Relaxed structures: Pa-3 SrN2O6(110) on Pn-3m Cu2O(110)

1 cell of SrN2O6(110) on 3 of Cu2O(110), with [001] along [1-11]; the film is strained by −4.4% and −4.4% in the plane and +6.4% along its normal. The learned potential PET-MAD placed the film on the substrate, for up to three pairs of terminations. DFT then relaxed up to 6 Å on each side of the interface, with the rest of the substrate held and the rest of the film rigid, and the same atoms of each slab alone.

The strained slab of Pa-3 SrN2O6(110) alone (28 N, 84 O and 14 Sr atoms), relaxed in r2SCAN+rVV10:
126
Lattice="4.2398 5.996 0 -8.4796 5.996 0 0 0 35.84" pbc="T T F"
O -4.123 3.744 7.277
O -5.859 5.073 7.323
N -4.78 4.647 7.782
O 1.796 7.163 8.357
O -1.268 5.704 8.59
O -4.341 5.193 8.869
O 0.144 2.318 9.263
O 1.781 5.277 9.438
N 1.799 6.516 9.414
Sr -2.46 3.533 9.475
Sr -6.401 6.477 9.459
N -1.515 6.4 9.589
O -1.198 7.603 9.663
N 0.581 2.978 10.237
O -2.637 10.08 10.428
O 1.828 7.15 10.533
O 1.759 2.775 10.635
O -2.101 5.864 10.584
O -4.243 11.516 10.652
O -0.129 3.814 10.808
O -4.465 7.122 11.038
N -3.699 10.436 10.988
O -4.353 3.438 11.337
O -4.208 9.733 11.882
N -5.005 6.856 12.142
Sr 2.025 5.038 12.155
O -6.154 6.37 12.169
Sr -2.141 8.019 12.175
O -2.451 3.715 12.324
N -3.64 3.376 12.371
O -0.143 6.348 12.529
O -4.389 7.082 13.202
O -1.766 1.345 13.401
O -4.149 2.964 13.44
N -0.697 5.582 13.352
O -0.009 0.106 13.56
O -0.145 4.512 13.676
O -1.806 5.887 13.832
N -0.664 1.103 13.928
O -6.34 8.956 13.944
O -2.276 10.101 14.008
O -0.25 1.834 14.874
N 2.131 3.572 15.046
Sr -2.192 3.506 15.06
O 2.158 4.816 15.067
Sr -6.435 6.504 15.061
O -2.293 8.191 15.056
N -2.272 9.434 15.081
O -4.134 5.175 15.253
O 1.459 7.061 16.094
O -6.345 8.898 16.119
N -3.722 5.913 16.195
O -2.263 10.054 16.186
O -4.254 7.002 16.435
O 0.095 8.635 16.614
O -0.266 4.184 16.781
N 0.547 7.493 16.838
O -2.757 5.541 16.899
O -4.18 11.802 16.919
O 0.08 6.77 17.751
O -1.593 2.915 17.933
N -0.692 3.779 17.891
Sr 2.046 5.006 17.95
N -7.941 6.248 18.002
O -7.044 7.098 17.959
Sr -2.19 8.003 17.95
O -4.463 9.239 18.152
O -0.217 4.227 18.981
O -5.865 4.481 19
N -4.935 8.514 19.057
O -4.118 11.834 19.113
O -4.484 7.372 19.285
O -0.139 9.005 19.461
N -4.904 4.101 19.707
O -2.123 5.958 19.716
O 1.964 7.103 19.787
O -5.848 8.941 19.8
O -4.49 4.832 20.652
Sr -2.195 3.506 20.839
O 1.947 5.193 20.835
Sr -6.432 6.504 20.838
N -2.108 6.57 20.825
O -2.082 7.814 20.846
N 1.967 6.436 20.86
O 0.105 2.177 21.031
O -2.105 5.9 21.898
N 0.518 2.915 21.973
O 1.977 7.056 21.965
O -2.594 10.139 22.102
O -0.139 3.914 22.331
O -4.244 11.522 22.274
O 1.604 2.654 22.511
O -4.512 7.007 22.569
O -0.028 8.875 22.635
N -3.703 10.445 22.579
O -4.274 9.666 23.377
N -3.655 3.14 23.685
O -2.487 3.567 23.661
O -6.211 6.339 23.726
N -5.048 6.745 23.676
Sr 2.039 4.963 23.793
Sr -2.266 8.018 23.756
O -0.208 6.27 24.032
O -4.383 6.888 24.731
O 0.01 8.969 24.795
N -0.766 5.529 24.866
O -0.131 0.234 25.166
O -0.201 4.476 25.251
O -1.894 5.826 25.308
O 2.206 7.229 25.338
O -2.448 10.125 25.419
O -6.325 8.879 25.465
N -0.856 1.04 25.758
Sr -2.34 3.54 26.439
Sr -6.326 6.469 26.521
O -2.557 8.27 26.512
N -2.636 9.5 26.515
N 2.227 3.506 26.588
O 2.26 4.742 26.569
O -0.445 1.688 26.753
O -4.305 4.949 26.991
O -2.876 10.16 27.538
O -6.224 8.84 27.636
N -3.941 5.318 28.176
O -2.923 4.779 28.651
O -4.602 6.165 28.755
